Relaxed structures: P63mc AlN(10-10) on Immm Na2PtO2(011)

2 cells of AlN(10-10) on 2 of Na2PtO2(011), with [1-210] along [100]; the film is strained by +4.5% and +1.1% in the plane and −1.2% along its normal. The learned potential PET-MAD placed the film on the substrate, for up to three pairs of terminations. DFT then relaxed up to 6 Å on each side of the interface, with the rest of the substrate held and the rest of the film rigid, and the same atoms of each slab alone.

The interface (28 Al, 28 N, 20 Na, 20 O and 10 Pt atoms), relaxed in r2SCAN+rVV10:
106
Lattice="3.1359 0 0 0 10.3944 0 0 0 50.4" pbc="T T F"
Na 1.568 0.014 6.64
Na 0 5.211 6.64
O 3.134 1.511 7.261
O 1.566 6.708 7.261
Pt 1.565 2.682 7.865
Pt 3.133 7.879 7.865
O 3.132 3.868 8.451
O 1.564 9.065 8.451
Na 3.129 0.236 9.213
Na 1.561 5.433 9.213
Na 3.134 3.204 10.637
Na 1.566 8.401 10.637
O 1.568 4.754 11.38
O 0 9.951 11.38
Pt 1.568 0.749 11.958
Pt 0 5.946 11.958
O 0 1.94 12.537
O 1.568 7.137 12.537
Na 1.568 3.474 13.281
Na 0 8.671 13.281
Na 0 1.238 14.718
Na 1.568 6.435 14.718
O 1.568 2.772 15.463
O 0 7.969 15.463
Pt 0 3.964 16.041
Pt 1.568 9.161 16.041
O 1.568 5.155 16.62
O 0 10.353 16.62
Na 1.568 1.492 17.364
Na 0 6.689 17.364
Na 1.568 4.454 18.802
Na 0 9.651 18.802
O 1.568 0.79 19.546
O 0 5.987 19.546
Pt 0 1.982 20.125
Pt 1.568 7.179 20.125
O 1.565 3.159 20.715
O 0.004 8.357 20.714
Na 3.135 4.717 21.436
Na 1.57 9.914 21.436
Na 1.574 2.411 22.901
Na 0.01 7.608 22.901
O 2.813 4.175 23.582
O 1.908 9.374 23.582
Pt 0.353 0.064 24.331
Pt 1.233 5.261 24.331
O 1.952 1.074 25.24
O 2.77 6.271 25.239
Na 0.33 2.844 25.463
Na 1.255 8.041 25.463
Al 2.249 0.557 27.105
Al 2.475 5.754 27.105
N 2.353 3.916 27.186
N 2.371 9.113 27.185
N 0.699 1.327 27.88
N 0.888 6.525 27.88
Al 0.791 3.301 28.013
Al 0.797 8.498 28.013
Al 0.759 0.679 29.716
Al 0.83 5.876 29.716
N 0.793 3.935 29.794
N 0.795 9.132 29.794
N 2.334 1.335 30.59
Al 2.359 3.287 30.628
N 2.39 6.532 30.59
Al 2.365 8.484 30.628
Al 2.363 0.688 32.394
N 2.362 3.935 32.401
Al 2.363 5.885 32.394
N 2.362 9.132 32.401
N 0.795 1.337 33.265
Al 0.793 3.287 33.271
N 0.795 6.534 33.265
Al 0.793 8.484 33.271
Al 0.795 0.688 35.047
Al 0.795 5.885 35.047
N 0.794 3.935 35.054
N 0.794 9.132 35.054
N 2.363 1.337 35.918
Al 2.361 3.287 35.924
N 2.363 6.534 35.918
Al 2.361 8.484 35.924
Al 2.363 0.688 37.7
N 2.362 3.935 37.706
Al 2.363 5.885 37.7
N 2.362 9.132 37.706
N 0.795 1.337 38.57
Al 0.793 3.287 38.577
N 0.795 6.534 38.57
Al 0.793 8.484 38.577
Al 0.794 0.707 40.361
N 0.793 3.945 40.369
Al 0.794 5.904 40.361
N 0.793 9.142 40.369
N 2.362 1.345 41.207
Al 2.361 3.274 41.185
N 2.362 6.542 41.207
Al 2.361 8.471 41.185
N 2.362 3.975 43.048
N 2.362 9.172 43.048
Al 2.36 0.736 43.078
Al 2.36 5.934 43.078
Al 0.794 3.16 43.618
Al 0.794 8.357 43.618
N 0.791 1.396 43.778
N 0.791 6.593 43.778

The strained slab of P63mc AlN(10-10) alone (28 Al and 28 N atoms), relaxed in r2SCAN+rVV10:
56
Lattice="3.1359 0 0 0 10.3944 0 0 0 30.24" pbc="T T F"
N 2.364 3.979 6.821
N 2.365 9.177 6.821
Al 2.364 0.546 6.986
Al 2.364 5.743 6.986
Al 0.796 3.321 7.519
Al 0.796 8.519 7.519
N 0.796 1.361 7.561
N 0.796 6.558 7.561
Al 0.797 0.661 9.41
N 0.796 3.926 9.396
Al 0.797 5.859 9.41
N 0.796 9.124 9.396
N 2.365 1.329 10.236
Al 2.365 3.29 10.238
N 2.365 6.526 10.236
Al 2.365 8.487 10.238
Al 2.365 0.675 12.029
N 2.364 3.922 12.035
Al 2.365 5.873 12.029
N 2.364 9.119 12.035
N 0.798 1.324 12.899
Al 0.796 3.274 12.906
N 0.798 6.521 12.899
Al 0.796 8.471 12.906
Al 0.798 0.675 14.682
N 0.796 3.922 14.688
Al 0.798 5.873 14.682
N 0.796 9.119 14.688
N 2.366 1.324 15.552
Al 2.364 3.274 15.559
N 2.366 6.521 15.552
Al 2.364 8.471 15.559
Al 2.365 0.675 17.334
N 2.364 3.922 17.341
Al 2.365 5.873 17.334
N 2.364 9.119 17.341
N 0.798 1.324 18.205
Al 0.796 3.274 18.212
N 0.798 6.521 18.205
Al 0.796 8.471 18.212
Al 0.797 0.694 19.995
N 0.796 3.932 20.003
Al 0.797 5.891 19.995
N 0.796 9.129 20.003
N 2.365 1.332 20.842
Al 2.364 3.261 20.82
N 2.365 6.529 20.842
Al 2.364 8.459 20.82
Al 2.363 0.724 22.713
N 2.365 3.962 22.682
Al 2.363 5.921 22.713
N 2.365 9.159 22.682
Al 0.796 3.147 23.252
Al 0.796 8.345 23.252
N 0.794 1.383 23.413
N 0.794 6.58 23.413
